Relaxed surfaces of Ir (Fm-3m)

Miller indices refer to the conventional cell with roughly a = 11.5 Å. A slab's termination, or an adsorbate's site, needn't be the most stable one. Unless it was free, the lattice is the bulk crystal's, which may come from another functional.

A (111) slab (Ir52), relaxed in r2SCAN:
52
Lattice="8.1182 0 0 -4.0591 7.0306 0 0 0 25.3606" pbc="T T F"
Ir 4.059 0.775 7.205
Ir 0 3.11 7.225
Ir 2.701 3.128 7.205
Ir 5.417 3.128 7.205
Ir -1.366 5.476 7.225
Ir 1.366 5.476 7.225
Ir 1.311 0.757 7.281
Ir 6.807 0.757 7.281
Ir 4.059 5.517 7.281
Ir 4.059 2.344 9.338
Ir -1.334 2.315 9.365
Ir 1.334 2.315 9.365
Ir -2.721 4.718 9.365
Ir 0 4.687 9.406
Ir 2.721 4.718 9.365
Ir -1.387 7.028 9.365
Ir 1.387 7.028 9.365
Ir 0 1.55 11.537
Ir -2.716 6.255 11.537
Ir 2.716 6.255 11.537
Ir 2.688 1.552 11.564
Ir 5.43 1.552 11.564
Ir -1.349 3.908 11.572
Ir 1.349 3.908 11.572
Ir 4.059 3.927 11.564
Ir 0 6.245 11.572
Ir 1.349 0.779 13.789
Ir 4.059 0.76 13.797
Ir 6.769 0.779 13.789
Ir 0 3.137 13.824
Ir 2.688 3.135 13.797
Ir 5.43 3.135 13.797
Ir -1.343 5.462 13.824
Ir 1.343 5.462 13.824
Ir 4.059 5.472 13.789
Ir 0 0 15.955
Ir 4.059 2.344 16.022
Ir -1.334 2.372 15.995
Ir 1.334 2.372 15.995
Ir -2.672 4.689 15.995
Ir 2.672 4.689 15.995
Ir -1.338 7 15.995
Ir 1.338 7 15.995
Ir 0 1.577 18.136
Ir -1.311 3.93 18.079
Ir 1.311 3.93 18.079
Ir -2.693 6.242 18.136
Ir 0 6.201 18.079
Ir 2.693 6.242 18.136
Ir 2.701 1.559 18.155
Ir 5.417 1.559 18.155
Ir 4.059 3.912 18.155

A (331) slab (Ir104), relaxed in r2SCAN:
104
Lattice="8.1182 0 0 4.0591 17.6932 0 0 0 27.4523" pbc="T T F"
Ir 2.7 1.371 7.322
Ir 5.418 1.371 7.322
Ir 8.118 1.389 7.403
Ir 4.059 3.508 8.103
Ir 1.314 3.44 8.152
Ir 6.804 3.44 8.152
Ir 5.372 17.534 8.944
Ir 8.118 17.456 8.931
Ir 10.864 17.534 8.944
Ir 2.71 5.617 8.988
Ir 5.409 5.617 8.987
Ir 8.118 5.607 9.005
Ir 2.65 1.921 9.796
Ir 5.468 1.921 9.795
Ir 6.758 7.759 9.914
Ir 9.478 7.759 9.914
Ir 4.059 7.772 9.958
Ir 4.059 15.937 10.626
Ir 6.773 15.924 10.618
Ir 9.463 15.924 10.619
Ir 1.334 4.051 10.689
Ir 4.059 4.079 10.682
Ir 6.784 4.051 10.689
Ir 2.75 9.856 10.808
Ir 5.368 9.855 10.809
Ir 8.119 9.898 10.752
Ir 4.059 0.331 11.513
Ir 1.334 0.354 11.51
Ir 6.784 0.355 11.51
Ir 8.118 6.216 11.623
Ir 2.728 6.266 11.609
Ir 5.39 6.266 11.609
Ir 4.059 12.024 11.592
Ir 6.762 12.032 11.567
Ir 9.474 12.031 11.567
Ir 5.426 14.26 12.3
Ir 8.118 14.254 12.308
Ir 10.809 14.26 12.3
Ir 2.687 2.493 12.384
Ir 5.432 2.493 12.384
Ir 8.119 2.498 12.377
Ir 6.72 8.389 12.492
Ir 9.517 8.389 12.491
Ir 1.351 4.676 13.315
Ir 4.059 4.692 13.317
Ir 6.767 4.676 13.315
Ir 2.741 10.503 13.337
Ir 5.377 10.503 13.337
Ir 8.118 10.543 13.302
Ir 4.059 16.431 13.251
Ir 6.792 16.399 13.261
Ir 9.445 16.399 13.261
Ir 1.351 0.911 14.138
Ir 4.059 0.895 14.136
Ir 6.767 0.911 14.138
Ir 6.801 12.778 14.115
Ir 9.436 12.778 14.116
Ir 8.118 6.85 14.202
Ir 2.732 6.881 14.191
Ir 5.386 6.882 14.191
Ir 4.059 12.737 14.15
Ir 5.458 14.892 14.961
Ir 10.779 14.892 14.961
Ir 2.687 3.095 15.068
Ir 5.431 3.094 15.068
Ir 8.118 3.089 15.076
Ir 4.059 9.026 15.145
Ir 6.751 9.021 15.152
Ir 9.486 9.021 15.153
Ir 6.787 17.014 15.843
Ir 9.449 17.014 15.843
Ir 4.059 17.064 15.829
Ir 1.335 5.232 15.943
Ir 6.784 5.233 15.942
Ir 4.059 5.257 15.94
Ir 2.703 11.249 15.885
Ir 5.415 11.249 15.886
Ir 8.118 11.257 15.86
Ir 6.809 13.425 16.643
Ir 9.428 13.425 16.644
Ir 4.059 13.383 16.7
Ir 1.334 1.536 16.763
Ir 4.059 1.508 16.77
Ir 6.784 1.536 16.763
Ir 8.118 7.344 16.826
Ir 2.714 7.357 16.834
Ir 5.405 7.357 16.834
Ir 5.42 15.521 17.538
Ir 8.118 15.509 17.495
Ir 10.817 15.522 17.538
Ir 2.65 3.666 17.657
Ir 5.469 3.666 17.657
Ir 4.059 17.673 18.447
Ir 6.805 5.746 18.508
Ir 9.431 5.746 18.508
Ir 4.059 5.824 18.521
Ir 6.768 17.664 18.465
Ir 9.468 17.663 18.464
Ir 1.314 2.147 19.3
Ir 4.059 2.08 19.35
Ir 6.804 2.147 19.3
Ir 8.118 4.198 20.05
Ir 2.701 4.217 20.13
Ir 5.418 4.216 20.13

A (211) slab (Ir130), relaxed in r2SCAN with the first 52 atoms held:
130
Lattice="8.1182 0 0 0 19.8855 0 0 0 27.5903" pbc="T T F"
Ir 0 2.179 11.821
Ir 2.687 2.194 11.831
Ir 5.431 2.194 11.831
Ir 2.714 8.835 11.847
Ir 5.404 8.835 11.847
Ir 0 15.463 11.833
Ir 0 8.822 11.864
Ir 2.724 15.436 11.853
Ir 5.394 15.436 11.853
Ir 1.335 0 12.591
Ir 6.784 0 12.591
Ir 4.059 6.639 12.623
Ir 1.39 13.257 12.623
Ir 6.728 13.257 12.623
Ir 4.059 19.875 12.623
Ir 1.335 6.628 12.655
Ir 6.784 6.628 12.655
Ir 0 4.449 13.426
Ir 2.687 4.435 13.416
Ir 5.431 4.435 13.416
Ir 0 11.051 13.414
Ir 2.724 11.078 13.394
Ir 5.394 11.078 13.394
Ir 0 17.692 13.382
Ir 2.714 17.679 13.4
Ir 5.404 17.679 13.4
Ir 1.345 2.206 14.191
Ir 4.059 2.194 14.208
Ir 6.774 2.206 14.191
Ir 1.335 8.808 14.196
Ir 4.059 8.835 14.176
Ir 6.784 8.808 14.196
Ir 4.059 15.436 14.164
Ir 1.372 15.451 14.175
Ir 6.746 15.451 14.175
Ir 2.724 13.257 14.935
Ir 5.394 13.257 14.935
Ir 0 0.01 14.967
Ir 2.724 0 14.999
Ir 5.394 0 14.999
Ir 2.669 6.628 14.967
Ir 5.449 6.628 14.967
Ir 0 13.247 14.967
Ir 1.335 4.449 15.737
Ir 6.784 4.449 15.737
Ir 1.345 11.051 15.743
Ir 4.059 11.063 15.726
Ir 6.774 11.051 15.743
Ir 4.059 4.422 15.758
Ir 1.372 17.692 15.759
Ir 4.059 17.706 15.769
Ir 6.746 17.692 15.759
Ir 0 2.122 7.305
Ir 2.696 2.104 7.296
Ir 5.422 2.104 7.296
Ir 4.059 19.861 8.006
Ir 1.3 19.866 8.095
Ir 6.818 19.866 8.095
Ir 0 4.371 8.794
Ir 2.703 4.356 8.805
Ir 5.415 4.356 8.805
Ir 0 17.722 8.823
Ir 2.699 17.686 8.794
Ir 5.42 17.686 8.794
Ir 1.327 2.186 9.531
Ir 4.059 2.206 9.5
Ir 6.791 2.186 9.531
Ir 1.347 8.773 9.622
Ir 4.059 8.77 9.637
Ir 6.771 8.773 9.622
Ir 1.352 15.463 9.553
Ir 4.059 15.47 9.575
Ir 6.766 15.463 9.553
Ir 0 6.615 10.171
Ir 2.703 6.617 10.164
Ir 5.416 6.617 10.164
Ir 0 13.281 10.334
Ir 2.667 19.873 10.305
Ir 5.451 19.873 10.305
Ir 2.755 13.261 10.405
Ir 5.364 13.261 10.405
Ir 1.363 11.063 11.025
Ir 4.059 11.113 10.986
Ir 6.756 11.063 11.025
Ir 1.348 4.449 11.053
Ir 4.059 4.438 11.064
Ir 6.77 4.449 11.053
Ir 1.335 17.7 11.056
Ir 4.059 17.686 11.101
Ir 6.783 17.7 11.056
Ir 0 2.203 16.489
Ir 2.729 2.184 16.535
Ir 5.39 2.184 16.535
Ir 0 15.458 16.544
Ir 2.714 15.461 16.53
Ir 5.404 15.461 16.53
Ir 0 8.764 16.613
Ir 2.699 8.833 16.587
Ir 5.419 8.833 16.587
Ir 1.308 6.629 17.186
Ir 4.059 6.611 17.249
Ir 6.81 6.629 17.186
Ir 1.395 0.026 17.283
Ir 6.723 0.026 17.283
Ir 4.059 13.257 17.273
Ir 1.296 13.248 17.378
Ir 6.822 13.248 17.378
Ir 0 4.42 18.019
Ir 2.706 4.425 18.034
Ir 5.412 4.425 18.034
Ir 0 11.028 17.968
Ir 2.703 11.112 18.007
Ir 5.415 11.112 18.007
Ir 0 17.67 18.092
Ir 2.717 17.678 18.059
Ir 5.401 17.678 18.059
Ir 1.358 2.205 18.795
Ir 4.059 2.163 18.77
Ir 6.76 2.205 18.795
Ir 1.344 15.49 18.863
Ir 4.059 15.497 18.939
Ir 6.774 15.49 18.863
Ir 2.756 0.017 19.494
Ir 5.362 0.017 19.494
Ir 2.744 13.36 19.492
Ir 5.374 13.36 19.492
Ir 0 0.025 19.577
Ir 1.354 17.794 20.3
Ir 4.059 17.777 20.271
Ir 6.765 17.794 20.3

A (311) slab (Ir78), relaxed in r2SCAN with the first 34 atoms held:
78
Lattice="8.1182 0 0 -4.0591 13.4625 0 0 0 24.6995" pbc="T T F"
Ir 2.669 0 10.616
Ir 5.449 0 10.616
Ir -1.345 4.49 10.611
Ir 1.345 4.49 10.611
Ir 4.059 4.499 10.592
Ir 0 8.964 10.641
Ir 2.714 8.972 10.622
Ir 5.404 8.972 10.622
Ir 0 2.414 11.754
Ir 2.687 2.43 11.762
Ir 5.431 2.43 11.762
Ir -1.335 6.941 11.802
Ir 1.335 6.941 11.802
Ir 4.059 6.945 11.768
Ir 0 11.428 11.779
Ir -2.724 11.451 11.754
Ir 2.724 11.451 11.754
Ir 1.335 0.402 12.893
Ir 4.059 0.398 12.926
Ir 6.784 0.402 12.893
Ir 0 4.929 12.94
Ir 2.687 4.913 12.932
Ir 5.431 4.913 12.932
Ir -1.335 9.355 12.94
Ir 1.335 9.355 12.94
Ir 4.059 9.378 12.915
Ir 4.059 2.844 14.102
Ir 1.345 2.853 14.083
Ir 6.774 2.853 14.083
Ir 2.669 7.343 14.078
Ir 5.449 7.343 14.078
Ir -1.345 11.833 14.073
Ir 1.345 11.833 14.073
Ir 4.059 11.842 14.053
Ir 0 1.576 7.304
Ir 2.694 1.556 7.294
Ir 5.425 1.556 7.294
Ir 0 4.048 8.389
Ir 2.696 4.031 8.399
Ir 5.423 4.031 8.399
Ir -1.346 8.513 8.445
Ir 1.345 8.514 8.445
Ir -2.76 13.062 8.446
Ir 0 13.061 8.363
Ir 2.761 13.062 8.446
Ir 4.059 8.504 8.463
Ir 0 6.486 9.367
Ir 2.697 6.484 9.353
Ir 5.42 6.484 9.353
Ir -1.36 11.019 9.422
Ir 1.361 11.019 9.423
Ir 4.059 11.041 9.38
Ir 1.328 2.02 9.484
Ir 4.059 2.042 9.46
Ir 6.791 2.02 9.483
Ir 0 0.812 15.194
Ir -1.341 5.297 15.219
Ir 1.341 5.297 15.219
Ir 4.059 5.29 15.248
Ir 2.762 0.821 15.303
Ir 5.357 0.821 15.302
Ir -2.702 9.803 15.292
Ir 0 9.753 15.322
Ir 2.702 9.804 15.291
Ir -1.305 7.74 16.248
Ir 1.306 7.74 16.248
Ir 4.059 7.746 16.316
Ir 0 12.207 16.269
Ir -2.702 12.289 16.291
Ir 2.702 12.29 16.292
Ir 0 3.296 16.444
Ir 2.714 3.279 16.38
Ir 5.404 3.279 16.38
Ir 1.312 1.29 17.37
Ir 6.806 1.29 17.37
Ir 0 5.771 17.381
Ir 2.702 5.794 17.405
Ir 5.416 5.793 17.405

A (211) slab (Ir130), relaxed in r2SCAN:
130
Lattice="8.1182 0 0 0 19.8855 0 0 0 26.0376" pbc="T T F"
Ir 0.006 13.175 7.309
Ir 2.754 13.218 7.44
Ir 5.417 19.71 7.363
Ir 5.351 13.225 7.452
Ir 1.363 11.052 8.033
Ir 6.752 11.067 8.037
Ir 4.041 17.621 8.048
Ir 4.069 4.34 8.08
Ir 6.763 4.329 8.056
Ir 1.345 4.363 8.053
Ir 4.058 11.108 8.103
Ir 1.367 17.584 8.099
Ir 6.782 17.616 8.052
Ir 2.707 15.432 8.612
Ir 5.404 15.451 8.629
Ir 8.117 15.454 8.586
Ir 5.402 2.168 8.697
Ir 0.017 2.238 8.787
Ir 2.696 2.239 8.773
Ir 0.003 8.848 8.785
Ir 2.706 8.85 8.771
Ir 5.409 8.851 8.773
Ir 3.984 0.012 9.423
Ir 6.844 0.015 9.413
Ir 4.072 6.637 9.43
Ir 1.347 0.019 9.464
Ir 1.302 6.64 9.504
Ir 6.804 6.635 9.503
Ir 1.364 13.245 9.54
Ir 6.752 13.27 9.532
Ir 2.687 4.467 10.307
Ir 5.43 4.459 10.308
Ir 8.113 4.506 10.305
Ir 2.709 11.034 10.332
Ir 5.409 11.035 10.337
Ir 2.722 17.698 10.319
Ir 5.404 17.697 10.336
Ir 8.109 17.681 10.32
Ir 8.117 11.025 10.375
Ir 1.374 15.445 11.036
Ir 4.06 15.417 10.964
Ir 6.748 15.448 11.042
Ir 1.348 2.206 11.091
Ir 4.063 2.189 11.096
Ir 6.764 2.198 11.085
Ir 1.329 8.794 11.079
Ir 4.059 8.818 11.059
Ir 6.781 8.797 11.064
Ir 2.664 6.628 11.79
Ir 5.45 6.631 11.841
Ir 2.718 13.254 11.784
Ir 5.4 13.255 11.784
Ir -0.001 0.017 11.857
Ir 2.722 0.01 11.885
Ir 5.389 0.013 11.884
Ir 8.115 13.257 11.85
Ir 4.057 4.425 12.631
Ir 6.783 4.444 12.625
Ir 1.332 4.456 12.628
Ir 4.054 11.067 12.65
Ir 1.372 17.698 12.641
Ir 4.062 17.721 12.647
Ir 6.744 17.7 12.639
Ir 1.34 11.057 12.678
Ir 6.781 11.056 12.676
Ir 0.002 2.204 13.406
Ir 2.727 2.173 13.41
Ir 5.394 2.185 13.413
Ir 2.687 8.816 13.396
Ir 5.434 8.814 13.398
Ir 8.116 8.793 13.391
Ir 0.005 15.447 13.388
Ir 2.719 15.457 13.36
Ir 5.396 15.458 13.362
Ir 1.395 0 14.248
Ir 1.337 6.619 14.152
Ir 4.06 6.612 14.181
Ir 6.788 6.615 14.154
Ir 4.062 13.257 14.187
Ir 6.727 19.883 14.196
Ir 1.341 13.26 14.253
Ir 6.777 13.259 14.254
Ir 2.711 4.423 14.946
Ir 8.114 4.44 14.941
Ir 5.413 4.43 14.953
Ir 2.685 11.069 15.002
Ir 5.43 11.066 14.996
Ir 0 17.696 14.978
Ir 2.73 17.72 14.959
Ir 5.396 17.717 14.973
Ir 8.117 11.097 15.073
Ir 4.065 2.122 15.733
Ir 1.372 2.162 15.73
Ir 6.747 2.169 15.73
Ir 1.337 8.816 15.719
Ir 4.068 8.833 15.717
Ir 6.774 8.817 15.702
Ir 1.35 15.48 15.705
Ir 4.061 15.489 15.663
Ir 6.768 15.479 15.701
Ir 5.425 13.244 16.505
Ir 2.695 13.269 16.497
Ir 2.757 19.874 16.534
Ir 5.373 19.879 16.534
Ir 0.075 6.617 16.615
Ir 2.712 6.61 16.573
Ir 5.333 6.613 16.624
Ir 8.106 19.877 16.607
Ir 1.363 4.389 17.265
Ir 4.042 4.391 17.25
Ir 6.776 4.461 17.341
Ir 1.353 17.664 17.266
Ir 4.056 17.666 17.253
Ir 6.768 17.663 17.264
Ir 1.352 11.082 17.426
Ir 6.773 11.063 17.408
Ir 4.06 11.06 17.451
Ir 2.692 8.93 17.939
Ir 0.001 15.406 17.935
Ir 2.714 2.265 17.985
Ir 5.414 2.299 17.982
Ir 8.109 2.289 17.958
Ir 0.018 8.893 17.99
Ir 5.395 8.898 17.986
Ir 5.425 15.447 18.001
Ir 2.696 15.462 18.004
Ir 1.306 13.296 18.597
Ir 6.827 13.289 18.586
Ir 6.76 6.804 18.675
Ir 4.053 13.339 18.729

A (100) slab (Ir52), relaxed in r2SCAN with the first 17 atoms held:
52
Lattice="8.1182 0 0 0 8.1182 0 0 0 23.9134" pbc="T T F"
Ir 1.372 1.372 11.013
Ir 4.059 1.39 11.013
Ir 6.746 1.372 11.013
Ir 1.39 4.059 11.013
Ir 6.728 4.059 11.013
Ir 1.372 6.746 11.013
Ir 4.059 6.728 11.013
Ir 6.746 6.746 11.013
Ir 2.714 0 12.932
Ir 5.404 0 12.932
Ir 0 2.714 12.932
Ir 2.724 2.724 12.9
Ir 5.394 2.724 12.9
Ir 0 5.404 12.932
Ir 2.724 5.394 12.9
Ir 5.394 5.394 12.9
Ir 0 0 12.954
Ir 4.059 1.347 7.258
Ir 1.357 1.357 7.271
Ir 6.761 1.357 7.271
Ir 1.347 4.059 7.258
Ir 4.059 4.059 7.259
Ir 6.771 4.059 7.258
Ir 1.357 6.761 7.271
Ir 4.059 6.771 7.258
Ir 6.761 6.761 7.271
Ir 0 0 9.09
Ir 2.711 0 9.075
Ir 5.407 0 9.075
Ir 0 2.711 9.075
Ir 2.728 2.728 9.096
Ir 5.39 2.728 9.096
Ir 0 5.407 9.075
Ir 2.728 5.39 9.096
Ir 5.39 5.39 9.096
Ir 4.059 1.371 14.838
Ir 1.371 4.059 14.838
Ir 4.059 4.059 14.821
Ir 6.748 4.059 14.838
Ir 4.059 6.748 14.838
Ir 1.319 1.319 14.895
Ir 6.799 1.319 14.895
Ir 1.319 6.799 14.895
Ir 6.799 6.799 14.895
Ir 2.745 0 16.657
Ir 5.373 0 16.657
Ir 0 2.745 16.657
Ir 2.692 2.692 16.661
Ir 5.427 2.692 16.661
Ir 0 5.373 16.657
Ir 2.692 5.427 16.661
Ir 5.427 5.427 16.661

A (210) slab (Ir104), relaxed in r2SCAN:
104
Lattice="11.4809 0 0 -5.7404 12.836 0 0 0 24.6047" pbc="T T F"
Ir 9.575 2.549 7.4
Ir 3.851 6.854 7.377
Ir -1.906 11.067 7.403
Ir -0.028 6.901 7.521
Ir 9.578 0.035 8.149
Ir -0.084 4.295 8.113
Ir 7.709 4.227 8.181
Ir 3.826 4.317 8.162
Ir 1.841 8.477 8.234
Ir 5.694 8.505 8.169
Ir -1.816 8.572 8.171
Ir -3.778 12.771 8.155
Ir -0.058 12.781 8.171
Ir 7.575 1.664 8.797
Ir 1.876 5.929 8.788
Ir -1.919 6.035 8.846
Ir -3.906 10.225 8.79
Ir 0.062 10.238 8.845
Ir 0.044 1.667 8.873
Ir 3.828 1.732 8.879
Ir 5.799 5.965 8.857
Ir 3.813 10.285 8.884
Ir 1.933 11.958 9.647
Ir 1.895 3.4 9.667
Ir 5.747 3.409 9.668
Ir 7.675 7.694 9.681
Ir 9.574 3.437 9.814
Ir 3.792 7.736 9.802
Ir -1.935 11.993 9.798
Ir 5.755 12.005 9.752
Ir 1.864 0.882 10.643
Ir 5.74 0.894 10.626
Ir 3.838 5.141 10.633
Ir -0.005 5.192 10.608
Ir 7.651 5.165 10.624
Ir -1.891 9.403 10.612
Ir 1.907 9.434 10.624
Ir 5.729 9.469 10.611
Ir 9.635 0.851 10.66
Ir 3.811 2.573 11.419
Ir 7.642 2.577 11.441
Ir -1.907 6.866 11.422
Ir 1.893 6.863 11.448
Ir 0.024 11.122 11.433
Ir 3.839 11.159 11.434
Ir 0.018 2.551 11.463
Ir 5.76 6.839 11.475
Ir -3.868 11.161 11.455
Ir 0 8.562 12.24
Ir 7.687 0.004 12.275
Ir 1.906 4.286 12.259
Ir 9.562 4.268 12.324
Ir 3.834 8.55 12.346
Ir -3.821 8.568 12.281
Ir -1.946 12.832 12.33
Ir 5.741 4.274 12.365
Ir -0.02 5.997 13.129
Ir 5.722 10.285 13.142
Ir 1.901 1.677 13.17
Ir 5.717 1.714 13.172
Ir 9.608 1.675 13.15
Ir 3.848 5.973 13.157
Ir 7.648 5.97 13.183
Ir -1.902 10.259 13.164
Ir 1.929 10.263 13.185
Ir -3.895 11.985 13.945
Ir 0.011 3.367 13.994
Ir 3.833 3.402 13.98
Ir 7.631 3.433 13.993
Ir 5.745 7.644 13.997
Ir -1.91 7.671 13.981
Ir 1.903 7.695 13.971
Ir 0.001 11.942 13.979
Ir 3.877 11.954 13.962
Ir 7.676 0.843 14.807
Ir 1.948 5.1 14.803
Ir -3.833 9.399 14.791
Ir -0.014 0.831 14.853
Ir -1.935 5.142 14.923
Ir -0.006 9.427 14.937
Ir 3.845 9.436 14.938
Ir 3.808 0.878 14.958
Ir 1.928 2.551 15.72
Ir -0.058 6.871 15.748
Ir 1.913 11.104 15.726
Ir 5.696 11.169 15.732
Ir 5.679 2.598 15.76
Ir 9.646 2.611 15.814
Ir 7.66 6.801 15.759
Ir 3.865 6.907 15.817
Ir -1.835 11.172 15.808
Ir 5.799 0.055 16.434
Ir 9.518 0.065 16.45
Ir 0.047 4.331 16.436
Ir 7.556 4.264 16.434
Ir 3.899 4.359 16.371
Ir 1.914 8.519 16.443
Ir -1.968 8.61 16.424
Ir 5.824 8.541 16.492
Ir -3.838 12.801 16.455
Ir 5.769 5.935 17.084
Ir 7.646 1.769 17.202
Ir 1.889 5.982 17.227
Ir -3.835 10.287 17.205

A (311) slab (Ir78), relaxed in r2SCAN with the first 26 atoms held:
78
Lattice="8.1182 0 0 -4.0591 13.4625 0 0 0 23.5911" pbc="T T F"
Ir 0 2.414 10.622
Ir 2.687 2.43 10.629
Ir 5.431 2.43 10.629
Ir 4.059 6.945 10.636
Ir 0 11.428 10.646
Ir -2.724 11.451 10.622
Ir 2.724 11.451 10.622
Ir -1.335 6.941 10.669
Ir 1.335 6.941 10.669
Ir 1.335 0.402 11.76
Ir 4.059 0.398 11.793
Ir 6.784 0.402 11.76
Ir 0 4.929 11.807
Ir 2.687 4.913 11.799
Ir 5.431 4.913 11.799
Ir -1.335 9.355 11.807
Ir 1.335 9.355 11.807
Ir 4.059 9.378 11.782
Ir 2.669 7.343 12.945
Ir 5.449 7.343 12.945
Ir -1.345 11.833 12.94
Ir 1.345 11.833 12.94
Ir 4.059 11.842 12.921
Ir 4.059 2.844 12.97
Ir 1.345 2.853 12.95
Ir 6.774 2.853 12.95
Ir 0 4.015 7.338
Ir 2.687 4.013 7.349
Ir 5.43 4.013 7.349
Ir -1.35 8.529 7.327
Ir 1.35 8.529 7.328
Ir 4.059 8.535 7.34
Ir 0 13.03 7.32
Ir -2.762 13.082 7.449
Ir 2.762 13.083 7.45
Ir 4.059 2.014 8.233
Ir 0 6.505 8.238
Ir 2.71 6.513 8.236
Ir 5.408 6.513 8.236
Ir 1.346 1.989 8.25
Ir 6.771 1.989 8.25
Ir -1.363 11.019 8.276
Ir 1.363 11.02 8.276
Ir 4.059 11.063 8.278
Ir 2.715 0.013 9.502
Ir 5.402 0.013 9.502
Ir -1.348 4.529 9.507
Ir 1.348 4.529 9.507
Ir 4.059 4.518 9.515
Ir -2.704 9.013 9.506
Ir 0 8.994 9.524
Ir 2.705 9.013 9.506
Ir 0 0.797 14.086
Ir -1.352 5.293 14.086
Ir 1.352 5.293 14.086
Ir 4.059 5.284 14.109
Ir -2.694 9.744 14.081
Ir 0 9.723 14.098
Ir 2.694 9.744 14.081
Ir 2.763 0.798 14.155
Ir 5.356 0.798 14.154
Ir 2.704 3.273 15.247
Ir 5.415 3.273 15.247
Ir 0 12.187 15.225
Ir 0 3.31 15.335
Ir -1.316 7.742 15.251
Ir 1.316 7.742 15.252
Ir 4.059 7.761 15.326
Ir -2.705 12.263 15.31
Ir 2.705 12.262 15.31
Ir 1.326 1.298 16.225
Ir 6.793 1.298 16.225
Ir 0 5.748 16.26
Ir 2.706 5.767 16.276
Ir 5.412 5.767 16.276
Ir -1.355 10.239 16.28
Ir 1.355 10.238 16.28
Ir 4.059 10.249 16.252

A (110) slab (Ir78), relaxed in r2SCAN:
78
Lattice="8.1182 0 0 0 11.4809 0 0 0 27.8121" pbc="T T F"
Ir 2.7 0 7.342
Ir 5.418 0 7.342
Ir 0 0 7.416
Ir 1.311 1.838 8.595
Ir 6.807 1.838 8.595
Ir 4.059 1.905 8.567
Ir 1.311 9.643 8.595
Ir 4.059 9.576 8.567
Ir 6.807 9.643 8.595
Ir 2.643 0 9.883
Ir 5.475 0 9.883
Ir 0 3.759 9.892
Ir 2.714 3.77 9.881
Ir 5.405 3.77 9.881
Ir 0 7.722 9.892
Ir 2.714 7.711 9.881
Ir 5.405 7.711 9.881
Ir 4.059 5.74 11.144
Ir 1.329 1.898 11.218
Ir 4.059 1.92 11.214
Ir 6.789 1.898 11.218
Ir 1.367 5.74 11.153
Ir 6.752 5.74 11.153
Ir 1.329 9.583 11.218
Ir 4.059 9.56 11.214
Ir 6.789 9.583 11.218
Ir 0 0 12.533
Ir 2.687 0 12.532
Ir 5.431 0 12.532
Ir 0 3.847 12.578
Ir 2.736 3.879 12.577
Ir 5.382 3.879 12.577
Ir 0 7.634 12.578
Ir 2.736 7.601 12.577
Ir 5.382 7.601 12.577
Ir 1.349 1.931 13.906
Ir 4.059 1.949 13.906
Ir 6.769 1.931 13.906
Ir 1.388 5.74 13.906
Ir 6.73 5.74 13.906
Ir 1.349 9.55 13.906
Ir 4.059 9.532 13.906
Ir 6.769 9.55 13.906
Ir 0 3.847 15.234
Ir 2.736 3.879 15.235
Ir 5.382 3.879 15.235
Ir 0 7.634 15.234
Ir 2.736 7.601 15.235
Ir 5.382 7.601 15.235
Ir 0 0 15.279
Ir 2.687 0 15.281
Ir 5.431 0 15.281
Ir 1.329 1.898 16.595
Ir 4.059 1.92 16.598
Ir 6.789 1.898 16.595
Ir 1.329 9.583 16.595
Ir 4.059 9.56 16.598
Ir 6.789 9.583 16.595
Ir 1.367 5.74 16.659
Ir 4.059 5.74 16.668
Ir 6.752 5.74 16.659
Ir 2.643 0 17.929
Ir 5.475 0 17.929
Ir 0 3.759 17.92
Ir 2.714 3.77 17.931
Ir 5.405 3.77 17.931
Ir 0 7.722 17.92
Ir 2.714 7.711 17.931
Ir 5.405 7.711 17.931
Ir 1.311 1.838 19.217
Ir 6.807 1.838 19.217
Ir 4.059 1.905 19.245
Ir 1.311 9.643 19.217
Ir 4.059 9.576 19.245
Ir 6.807 9.643 19.217
Ir 0 0 20.396
Ir 2.7 0 20.47
Ir 5.418 0 20.47
